Relaxed structures from a DFT study of these cases:
- interstitial O in TiSi2 (Cmcm)
- off-center O on Ti's site in TiSi2 (Cmcm)
- off-center O on Si's site in TiSi2 (Cmcm)

They can include metastable forms and reference structures, such as a clean host or a free molecule. Learned potentials proposed many of the starting structures, and made any amorphous part.

A periodic cell (OSi143Ti72), relaxed in r2SCAN:
216
Lattice="-10.5825 0 -10.6963 10.5825 0 -10.6963 10.5825 -13.5139 0" pbc="T T T"
Si 7.061 -10.139 -20.499
O 1.764 -0.727 -19.568
Ti 7.066 -12.12 -18.719
Ti 10.549 -12.039 -18.698
Si 5.295 -10.132 -18.716
Si 8.815 -10.116 -18.709
Si 3.529 -7.549 -18.716
Si 7.053 -7.543 -18.717
Ti 1.764 -5.41 -18.703
Ti 5.281 -5.364 -18.719
Si 0.033 -3.367 -18.712
Si 3.494 -3.367 -18.712
Si -1.686 -0.785 -18.717
Si 12.346 -12.882 -17.025
Si 1.764 -3.357 -16.952
Si 8.819 -12.729 -16.924
Si 7.055 -10.138 -16.933
Si 10.584 -10.13 -16.93
Ti 5.291 -8.151 -16.935
Ti 8.812 -8.137 -16.927
Si 3.527 -5.969 -16.929
Si 7.048 -5.967 -16.935
Si -1.754 -3.381 -16.932
Si 5.282 -3.381 -16.932
Ti -0.013 -1.402 -16.885
Ti 3.54 -1.402 -16.885
Ti 3.532 -12.12 -15.164
Ti 10.596 -12.118 -15.154
Ti 14.097 -12.118 -15.154
Si 1.764 -10.13 -15.155
Si 5.289 -10.131 -15.15
Si 8.819 -10.132 -15.151
Si 12.346 -10.131 -15.159
Si 7.051 -7.544 -15.151
Si 10.58 -7.549 -15.153
Ti 8.813 -5.364 -15.156
Si -3.523 -3.373 -15.155
Si 0.001 -3.373 -15.15
Si 3.527 -3.373 -15.15
Si 7.051 -3.373 -15.155
Si -5.285 -0.788 -15.161
Si 1.764 -0.762 -15.153
Ti 7.051 -12.119 -15.147
Si 0.002 -7.545 -15.149
Si 3.526 -7.545 -15.149
Ti -1.763 -5.367 -15.147
Ti 1.764 -5.369 -15.148
Ti 5.291 -5.367 -15.147
Si -1.766 -0.798 -15.145
Si 5.294 -0.798 -15.145
Si 5.28 -12.73 -13.368
Si 8.819 -12.726 -13.37
Si 12.346 -12.72 -13.358
Si 15.874 -12.726 -13.37
Si 0.005 -10.144 -13.363
Si 3.523 -10.144 -13.363
Si 7.052 -10.142 -13.367
Si 10.583 -10.144 -13.373
Si 14.11 -10.144 -13.373
Ti 1.764 -8.154 -13.368
Ti 5.289 -8.153 -13.367
Ti 8.815 -8.153 -13.369
Ti 12.346 -8.152 -13.368
Si 0.001 -5.967 -13.367
Si 3.526 -5.967 -13.367
Si 7.053 -5.969 -13.369
Si 10.578 -5.975 -13.375
Si -1.765 -3.384 -13.366
Si 1.764 -3.381 -13.368
Si 5.292 -3.384 -13.366
Si 8.815 -3.389 -13.376
Ti -3.533 -1.395 -13.366
Ti 0.001 -1.394 -13.365
Ti 3.527 -1.394 -13.365
Ti 7.061 -1.395 -13.366
Si -8.819 -0.73 -11.679
Ti 0.016 -12.125 -11.57
Ti 3.512 -12.125 -11.57
Ti 7.045 -12.123 -11.585
Ti 10.579 -12.122 -11.584
Ti 14.114 -12.122 -11.584
Ti 17.647 -12.123 -11.585
Si -1.756 -10.13 -11.582
Si 1.764 -10.13 -11.568
Si 5.284 -10.13 -11.582
Si 8.816 -10.133 -11.586
Si 12.346 -10.133 -11.587
Si 15.877 -10.133 -11.586
Si 10.579 -7.554 -11.589
Si 14.113 -7.554 -11.589
Si -3.527 -7.546 -11.587
Si 0 -7.54 -11.587
Si 3.527 -7.54 -11.587
Si 7.054 -7.546 -11.587
Ti -5.291 -5.373 -11.592
Ti -1.766 -5.362 -11.585
Ti 1.764 -5.359 -11.584
Ti 5.293 -5.362 -11.585
Ti 8.819 -5.373 -11.592
Ti 12.346 -5.391 -11.604
Si -3.535 -3.376 -11.585
Si -0.002 -3.373 -11.586
Si 3.529 -3.373 -11.586
Si 7.062 -3.376 -11.585
Si 10.584 -3.39 -11.599
Si -5.312 -0.786 -11.584
Si -1.774 -0.788 -11.584
Si 1.764 -0.786 -11.581
Si 5.302 -0.788 -11.584
Si 8.839 -0.786 -11.584
Si 5.268 -12.722 -9.803
Si 8.808 -12.726 -9.804
Si 12.346 -12.725 -9.801
Si 15.885 -12.726 -9.804
Si 19.424 -12.722 -9.803
Si 0.002 -10.12 -9.79
Si 3.526 -10.12 -9.79
Si 7.05 -10.139 -9.803
Si 10.58 -10.142 -9.804
Si 14.112 -10.142 -9.804
Ti 8.817 -8.154 -9.803
Ti 12.346 -8.157 -9.805
Ti 15.876 -8.154 -9.803
Ti -1.767 -8.139 -9.807
Ti 1.764 -8.126 -9.807
Ti 5.294 -8.139 -9.807
Si -3.533 -5.966 -9.804
Si -0.003 -5.965 -9.802
Si 3.53 -5.965 -9.802
Si 7.061 -5.966 -9.804
Si 10.585 -5.975 -9.808
Si 14.107 -5.975 -9.808
Si 12.346 -3.483 -9.815
Si -5.31 -3.389 -9.801
Si -1.774 -3.38 -9.804
Si 1.764 -3.379 -9.804
Si 5.302 -3.38 -9.804
Si 8.838 -3.389 -9.801
Ti -7.153 -1.435 -9.836
Ti -3.56 -1.397 -9.8
Ti -0.008 -1.393 -9.804
Ti 3.535 -1.393 -9.804
Ti 7.088 -1.397 -9.8
Ti 10.681 -1.435 -9.836
Si 1.764 -12.746 -9.713
Ti 7.044 -12.12 -8.023
Ti 10.577 -12.122 -8.025
Ti 14.115 -12.122 -8.025
Ti 3.561 -12.039 -8.002
Si 1.764 -10.114 -8.013
Si 5.295 -10.116 -8.013
Si 8.815 -10.132 -8.02
Si 12.346 -10.134 -8.022
Si -0.002 -7.547 -8.02
Si 3.53 -7.547 -8.02
Si 7.057 -7.543 -8.021
Si 10.581 -7.549 -8.02
Ti -1.769 -5.363 -8.023
Ti 1.764 -5.36 -8.022
Ti 5.297 -5.363 -8.023
Ti 8.829 -5.364 -8.023
Si -3.541 -3.377 -8.023
Si -0.005 -3.374 -8.025
Si 3.532 -3.374 -8.025
Si 7.068 -3.377 -8.023
Si -5.369 -0.785 -8.02
Si -1.78 -0.789 -8.024
Si 1.764 -0.79 -8.025
Si 5.307 -0.789 -8.024
Si 5.291 -12.729 -6.227
Si 8.811 -12.726 -6.244
Si 12.346 -12.724 -6.248
Si 15.881 -12.726 -6.244
Si 3.526 -10.13 -6.233
Si 7.055 -10.138 -6.237
Si 10.581 -10.141 -6.241
Si 14.112 -10.141 -6.241
Ti 8.819 -8.151 -6.238
Ti 12.346 -8.157 -6.238
Ti 1.764 -8.127 -6.232
Ti 5.298 -8.137 -6.231
Si -0.004 -5.968 -6.239
Si 3.531 -5.968 -6.239
Si 7.062 -5.967 -6.239
Si 10.583 -5.969 -6.233
Si -1.771 -3.382 -6.244
Si 1.764 -3.382 -6.244
Si 5.299 -3.382 -6.244
Ti -3.544 -1.396 -6.249
Ti -0.007 -1.394 -6.248
Ti 3.535 -1.394 -6.248
Ti 7.071 -1.396 -6.249
Ti 7.059 -12.119 -4.451
Ti 10.578 -12.12 -4.467
Si 5.291 -10.132 -4.455
Si 8.821 -10.131 -4.454
Si 3.53 -7.549 -4.456
Si 7.059 -7.544 -4.455
Ti 1.764 -5.363 -4.46
Ti 5.297 -5.364 -4.46
Si -0.003 -3.378 -4.465
Si 3.531 -3.378 -4.465
Si -1.77 -0.788 -4.464
Si 1.764 -0.785 -4.472
Si 8.83 -12.73 -2.671
Si 12.346 -12.689 -2.71
Si 7.058 -10.142 -2.67
Ti 5.295 -8.153 -2.673
Ti 8.821 -8.153 -2.671
Si 3.532 -5.975 -2.679
Si 7.057 -5.969 -2.673
Si 1.764 -3.383 -2.686
Si 5.295 -3.389 -2.68
Ti -0.009 -1.398 -2.698
Ti 3.536 -1.398 -2.698
Si 3.526 -3.39 -0.903

A periodic cell (OSi143Ti72), relaxed in r2SCAN:
216
Lattice="-10.5825 0 -10.6963 10.5825 0 -10.6963 10.5825 -13.5139 0" pbc="T T T"
Ti 7.047 -12.117 -18.719
Ti 10.556 -12.097 -18.719
Si 5.288 -10.118 -18.719
Si 8.816 -10.133 -18.719
Si 3.522 -7.464 -18.719
Si 7.056 -7.531 -18.719
Ti 1.695 -5.4 -18.719
Ti 5.34 -5.386 -18.719
Si 0.062 -3.365 -18.719
O 3 -1.998 -18.719
Si 1.742 -0.896 -18.719
Si -1.765 -0.778 -18.719
Si 12.361 -12.797 -16.974
Si 5.25 -3.409 -16.977
Si 8.814 -12.724 -16.932
Si 3.526 -10.126 -16.938
Si 7.053 -10.134 -16.938
Si 10.584 -10.139 -16.938
Ti 8.818 -8.152 -16.936
Ti 5.286 -8.138 -16.939
Si 7.058 -5.965 -16.929
Si 3.519 -5.836 -16.95
Si 1.755 -3.45 -16.907
Ti -0.015 -1.399 -16.917
Ti 3.549 -1.378 -16.84
Ti 3.527 -12.119 -15.152
Ti 7.052 -12.117 -15.155
Ti 10.586 -12.125 -15.162
Si 1.765 -10.123 -15.156
Si 5.288 -10.122 -15.158
Si 8.819 -10.133 -15.155
Si 12.345 -10.132 -15.157
Si 10.582 -7.551 -15.157
Si 3.526 -7.502 -15.176
Si 7.054 -7.549 -15.155
Ti 8.816 -5.366 -15.155
Si 0.006 -3.391 -15.156
Si 3.529 -3.392 -15.17
Si 7.021 -3.377 -15.184
Si -5.289 -0.786 -15.154
Si -1.766 -0.788 -15.152
Ti 14.109 -12.114 -15.148
Si -0.007 -7.553 -15.149
Ti -1.775 -5.373 -15.145
Ti 1.748 -5.393 -15.115
Ti 5.294 -5.378 -15.133
Si 1.761 -0.797 -15.135
Si 5.317 -0.784 -15.135
Si 5.295 -12.717 -13.376
Si 8.824 -12.726 -13.373
Si 12.346 -12.722 -13.369
Si 15.877 -12.717 -13.365
Si 3.528 -10.14 -13.369
Si 7.054 -10.138 -13.373
Si 10.584 -10.142 -13.373
Si 14.11 -10.14 -13.372
Ti 8.817 -8.154 -13.374
Ti 1.765 -8.149 -13.371
Ti 5.288 -8.147 -13.376
Ti 12.347 -8.149 -13.37
Si -0.011 -5.976 -13.361
Si 3.528 -5.972 -13.357
Si 7.055 -5.974 -13.37
Si 10.572 -5.976 -13.38
Si -1.773 -3.388 -13.361
Si 1.763 -3.392 -13.362
Si 5.293 -3.391 -13.366
Si 8.81 -3.388 -13.38
Ti -3.521 -1.396 -13.377
Ti -0.001 -1.4 -13.364
Ti 3.53 -1.405 -13.368
Ti 7.061 -1.396 -13.364
Ti 0.003 -12.125 -11.578
Ti 3.527 -12.114 -11.593
Ti 7.06 -12.112 -11.595
Ti 10.584 -12.118 -11.588
Ti 14.109 -12.119 -11.588
Ti 17.634 -12.117 -11.586
Si -1.764 -10.133 -11.586
Si 1.763 -10.132 -11.584
Si 5.291 -10.129 -11.591
Si 8.821 -10.13 -11.59
Si 12.348 -10.123 -11.585
Si 15.871 -10.122 -11.583
Si -0.001 -7.551 -11.584
Si 3.528 -7.554 -11.586
Si 10.576 -7.553 -11.592
Si -3.529 -7.549 -11.585
Si 7.053 -7.549 -11.589
Si 14.109 -7.502 -11.565
Ti -5.289 -5.378 -11.608
Ti -1.766 -5.366 -11.585
Ti 1.76 -5.369 -11.58
Ti 5.294 -5.368 -11.582
Ti 8.808 -5.373 -11.595
Ti 12.331 -5.393 -11.626
Si -7.053 -3.392 -11.57
Si -3.561 -3.377 -11.557
Si -0.005 -3.378 -11.585
Si 3.528 -3.381 -11.585
Si 7.057 -3.378 -11.587
Si 10.589 -3.391 -11.584
Si -8.821 -0.797 -11.606
Si -5.266 -0.784 -11.606
Si -1.764 -0.79 -11.587
Si 1.764 -0.787 -11.587
Si 5.293 -0.786 -11.587
Si 8.817 -0.788 -11.589
Ti -7.034 -1.378 -9.901
Si 1.779 -12.797 -9.767
Si 5.296 -12.708 -9.821
Si 8.821 -12.728 -9.807
Si 12.347 -12.724 -9.804
Si 15.871 -12.724 -9.804
Si 19.396 -12.724 -9.809
Si 0.002 -10.139 -9.803
Si 3.527 -10.141 -9.804
Si 7.058 -10.139 -9.807
Si 10.584 -10.136 -9.805
Si 14.109 -10.126 -9.803
Si 17.635 -10.134 -9.803
Ti -1.764 -8.152 -9.804
Ti 5.292 -8.152 -9.805
Ti 8.817 -8.152 -9.804
Ti 1.765 -8.148 -9.804
Ti 12.346 -8.142 -9.807
Ti 15.868 -8.138 -9.802
Si -3.524 -5.965 -9.811
Si -0.003 -5.972 -9.802
Si 3.528 -5.974 -9.804
Si 7.056 -5.972 -9.804
Si 10.57 -5.969 -9.82
Si 14.101 -5.836 -9.791
Si 12.338 -3.45 -9.833
Si -5.333 -3.409 -9.763
Si -1.766 -3.383 -9.801
Si 1.764 -3.385 -9.804
Si 5.292 -3.385 -9.803
Si 8.825 -3.388 -9.801
Ti -3.522 -1.394 -9.797
Ti 0.002 -1.394 -9.805
Ti 3.528 -1.396 -9.807
Ti 7.054 -1.395 -9.805
Ti 10.567 -1.399 -9.824
Ti 3.537 -12.102 -8.022
Ti 7.067 -12.11 -8.022
Ti 10.586 -12.118 -8.022
Ti 14.11 -12.116 -8.022
Si 1.76 -10.137 -8.022
Si 5.299 -10.126 -8.022
Si 8.824 -10.128 -8.022
Si 12.348 -10.117 -8.022
Si 0 -7.55 -8.022
Si 3.529 -7.55 -8.022
Si 7.055 -7.544 -8.022
Si 10.58 -7.527 -8.022
Ti -1.764 -5.365 -8.022
Ti 1.764 -5.366 -8.022
Ti 5.293 -5.366 -8.022
Ti 8.82 -5.364 -8.022
Si -3.551 -3.378 -8.022
Si 0.001 -3.374 -8.022
Si 3.529 -3.376 -8.022
Si 7.06 -3.375 -8.022
Si -1.758 -0.787 -8.022
Si 1.766 -0.787 -8.022
Si 5.292 -0.786 -8.022
Si -5.268 -0.718 -8.022
Si 5.296 -12.708 -6.224
Si 8.821 -12.728 -6.237
Si 12.347 -12.724 -6.24
Si 15.871 -12.724 -6.24
Si 3.527 -10.141 -6.24
Si 7.058 -10.139 -6.238
Si 10.584 -10.136 -6.239
Ti 5.292 -8.152 -6.239
Ti 8.817 -8.152 -6.24
Ti 1.765 -8.148 -6.24
Ti 12.346 -8.142 -6.238
Si -0.003 -5.972 -6.242
Si 3.528 -5.974 -6.241
Si 7.056 -5.972 -6.241
Si 10.57 -5.969 -6.224
Si -1.766 -3.383 -6.243
Si 1.764 -3.385 -6.241
Si 5.292 -3.385 -6.241
Si 8.825 -3.388 -6.243
Ti -3.522 -1.394 -6.248
Ti 0.002 -1.394 -6.24
Ti 3.528 -1.396 -6.238
Ti 7.054 -1.395 -6.239
Ti 10.584 -12.118 -4.456
Si 5.291 -10.129 -4.454
Si 8.821 -10.13 -4.455
Si 3.528 -7.554 -4.459
Si 7.053 -7.549 -4.455
Ti 1.76 -5.369 -4.464
Ti 5.294 -5.368 -4.463
Si -0.005 -3.378 -4.459
Si 3.528 -3.381 -4.459
Si 7.057 -3.378 -4.458
Si -1.764 -0.79 -4.457
Si 1.764 -0.787 -4.458
Ti 7.06 -12.112 -4.449
Si 8.824 -12.726 -2.671
Si 12.346 -12.722 -2.675
Si 7.054 -10.138 -2.671
Si 10.584 -10.142 -2.671
Ti 8.817 -8.154 -2.67
Ti 5.288 -8.147 -2.669
Si 3.528 -5.972 -2.687
Si 7.055 -5.974 -2.674
Si 1.763 -3.392 -2.682
Si 5.293 -3.391 -2.679
Ti -0.001 -1.4 -2.681
Ti 3.53 -1.405 -2.677

A periodic cell (OSi143Ti72), relaxed in r2SCAN:
216
Lattice="-10.5825 0 -10.6963 10.5825 0 -10.6963 10.5825 -13.5139 0" pbc="T T T"
Si 1.785 -3.374 -20.453
Ti 7.05 -12.12 -18.719
Ti 10.575 -12.114 -18.719
Si 8.821 -10.135 -18.719
Si 3.514 -7.558 -18.719
Si 7.094 -7.582 -18.719
Ti 5.348 -5.492 -18.719
Ti 1.697 -5.409 -18.719
O 4.388 -3.65 -18.719
Si 0.013 -3.374 -18.719
Si 1.805 -0.892 -18.719
Si -1.773 -0.783 -18.719
Si 5.205 -3.348 -17.142
Si 12.341 -12.756 -16.958
Si 1.785 -3.374 -16.984
Si 8.814 -12.725 -16.933
Si 7.059 -10.144 -16.936
Si 10.586 -10.144 -16.936
Ti 5.294 -8.155 -16.941
Ti 8.832 -8.159 -16.929
Si 3.51 -5.965 -16.949
Si 7.074 -5.984 -16.942
Ti -0.016 -1.387 -16.94
Ti 3.504 -1.312 -16.874
Ti 3.525 -12.12 -15.153
Ti 7.051 -12.12 -15.151
Ti 10.58 -12.118 -15.154
Si 5.29 -10.128 -15.159
Si 8.818 -10.132 -15.151
Si 12.345 -10.129 -15.152
Si -0.009 -7.546 -15.153
Si 3.527 -7.536 -15.162
Si 7.054 -7.549 -15.156
Ti 5.285 -5.355 -15.191
Ti 8.827 -5.369 -15.154
Si 0.023 -3.371 -15.184
Si 3.541 -3.372 -15.24
Si 7.038 -3.373 -15.185
Si -1.768 -0.789 -15.152
Si 5.296 -0.785 -15.154
Ti 14.103 -12.108 -15.142
Si 10.588 -7.548 -15.147
Ti -1.771 -5.361 -15.145
Ti 1.76 -5.367 -15.149
Si -3.532 -3.37 -15.143
Si -5.297 -0.788 -15.148
Si 1.744 -0.778 -15.144
Si 5.289 -12.724 -13.369
Si 8.817 -12.731 -13.366
Si 12.34 -12.717 -13.367
Si 15.871 -12.724 -13.372
Si 3.525 -10.14 -13.372
Si 7.052 -10.14 -13.37
Si 10.58 -10.14 -13.369
Si 14.107 -10.14 -13.369
Ti 8.815 -8.151 -13.372
Ti 1.764 -8.148 -13.377
Ti 5.291 -8.147 -13.379
Ti 12.347 -8.148 -13.363
Si 0 -5.966 -13.372
Si 3.535 -5.96 -13.382
Si 7.049 -5.963 -13.384
Si 10.583 -5.966 -13.368
Si -1.773 -3.381 -13.359
Si 1.774 -3.384 -13.388
Si 5.284 -3.38 -13.404
Si 8.809 -3.381 -13.382
Ti -3.529 -1.391 -13.371
Ti -0.007 -1.394 -13.365
Ti 3.525 -1.396 -13.385
Ti 7.054 -1.391 -13.37
Si -5.298 -3.38 -13.336
Ti -0.002 -12.118 -11.587
Ti 3.52 -12.108 -11.598
Ti 7.053 -12.119 -11.586
Ti 10.579 -12.121 -11.586
Ti 14.107 -12.12 -11.588
Ti 17.634 -12.12 -11.589
Si 1.762 -10.129 -11.589
Si 5.289 -10.127 -11.589
Si 8.816 -10.132 -11.587
Si 12.343 -10.13 -11.585
Si 15.873 -10.128 -11.582
Si -3.529 -7.549 -11.584
Si 0.005 -7.548 -11.594
Si 3.53 -7.54 -11.597
Si 7.051 -7.539 -11.594
Si 10.574 -7.546 -11.588
Si 14.109 -7.536 -11.579
Ti -1.755 -5.369 -11.587
Ti 1.769 -5.366 -11.592
Ti 5.292 -5.359 -11.597
Ti 8.811 -5.361 -11.596
Ti 12.342 -5.367 -11.591
Si -3.545 -3.373 -11.556
Si 0.014 -3.379 -11.605
Si 3.531 -3.373 -11.602
Si 7.05 -3.37 -11.597
Si 10.605 -3.371 -11.556
Si -8.838 -0.778 -11.596
Si -5.287 -0.785 -11.587
Si -1.772 -0.797 -11.58
Si 1.763 -0.789 -11.593
Si 5.285 -0.788 -11.593
Si 8.814 -0.789 -11.589
Ti -5.297 -5.355 -11.549
Si -7.042 -3.372 -11.501
Ti -7.078 -1.312 -9.867
Si 1.759 -12.756 -9.783
Si 5.28 -12.724 -9.804
Si 8.814 -12.732 -9.801
Si 12.345 -12.729 -9.806
Si 15.87 -12.727 -9.806
Si 19.397 -12.725 -9.808
Si 0.004 -10.144 -9.805
Si 3.526 -10.139 -9.806
Si 7.05 -10.141 -9.804
Si 10.575 -10.143 -9.804
Si 14.106 -10.139 -9.802
Si 17.642 -10.144 -9.804
Ti -1.751 -8.159 -9.812
Ti 8.812 -8.152 -9.806
Ti 12.336 -8.155 -9.808
Ti 15.876 -8.155 -9.8
Ti 1.77 -8.149 -9.809
Ti 5.292 -8.147 -9.809
Si -3.508 -5.984 -9.798
Si 0.017 -5.978 -9.809
Si 3.534 -5.97 -9.808
Si 7.053 -5.965 -9.809
Si 10.566 -5.966 -9.812
Si 14.092 -5.965 -9.791
Si -1.738 -3.391 -9.816
Si 1.772 -3.386 -9.811
Si 5.29 -3.381 -9.81
Si 8.81 -3.379 -9.809
Ti -3.54 -1.414 -9.777
Ti 0.005 -1.396 -9.808
Ti 3.526 -1.394 -9.809
Ti 7.048 -1.391 -9.807
Ti 10.566 -1.387 -9.801
Si -5.378 -3.348 -9.599
Ti 3.522 -12.101 -8.022
Ti 7.051 -12.117 -8.022
Ti 10.579 -12.124 -8.022
Ti 14.105 -12.121 -8.022
Si 1.761 -10.131 -8.022
Si 5.29 -10.128 -8.022
Si 8.814 -10.134 -8.022
Si 12.341 -10.132 -8.022
Si 15.87 -10.133 -8.022
Si 0.014 -7.553 -8.022
Si 3.531 -7.546 -8.022
Si 7.05 -7.54 -8.022
Si 10.567 -7.535 -8.022
Ti -1.721 -5.387 -8.022
Ti 1.776 -5.366 -8.022
Ti 5.294 -5.36 -8.022
Ti 8.813 -5.36 -8.022
Si -3.406 -3.41 -8.022
Si 0.021 -3.378 -8.022
Si 3.531 -3.372 -8.022
Si 7.05 -3.368 -8.022
Si -5.352 -0.787 -8.022
Si -1.764 -0.798 -8.022
Si 1.764 -0.79 -8.022
Si 5.286 -0.787 -8.022
Ti -3.54 -1.414 -6.268
Si 5.28 -12.724 -6.24
Si 8.814 -12.732 -6.243
Si 12.345 -12.729 -6.239
Si 15.87 -12.727 -6.238
Si 3.526 -10.139 -6.239
Si 7.05 -10.141 -6.24
Si 10.575 -10.143 -6.24
Si 14.106 -10.139 -6.242
Ti 8.812 -8.152 -6.239
Ti 12.336 -8.155 -6.236
Ti 1.77 -8.149 -6.235
Ti 5.292 -8.147 -6.235
Si 0.017 -5.978 -6.236
Si 3.534 -5.97 -6.236
Si 7.053 -5.965 -6.236
Si 10.566 -5.966 -6.233
Si -1.738 -3.391 -6.228
Si 1.772 -3.386 -6.233
Si 5.29 -3.381 -6.234
Si 8.81 -3.379 -6.235
Ti 0.005 -1.396 -6.236
Ti 3.526 -1.394 -6.236
Ti 7.048 -1.391 -6.237
Ti 7.053 -12.119 -4.459
Ti 10.579 -12.121 -4.459
Si 5.289 -10.127 -4.455
Si 8.816 -10.132 -4.457
Si 12.343 -10.13 -4.46
Si 7.051 -7.539 -4.45
Ti 1.769 -5.366 -4.453
Si -1.772 -0.797 -4.464
Si 1.763 -0.789 -4.452
Si 3.53 -7.54 -4.448
Ti 5.292 -5.359 -4.448
Si 0.014 -3.379 -4.439
Si 3.531 -3.373 -4.442
Si 8.817 -12.731 -2.679
Si 12.34 -12.717 -2.678
Si 7.052 -10.14 -2.674
Si 10.58 -10.14 -2.675
Ti 8.815 -8.151 -2.673
Ti 5.291 -8.147 -2.665
Si 3.535 -5.96 -2.662
Si 7.049 -5.963 -2.66
Si 1.774 -3.384 -2.657
Ti -0.007 -1.394 -2.679
Ti 3.525 -1.396 -2.659
Si 8.818 -10.132 -0.893
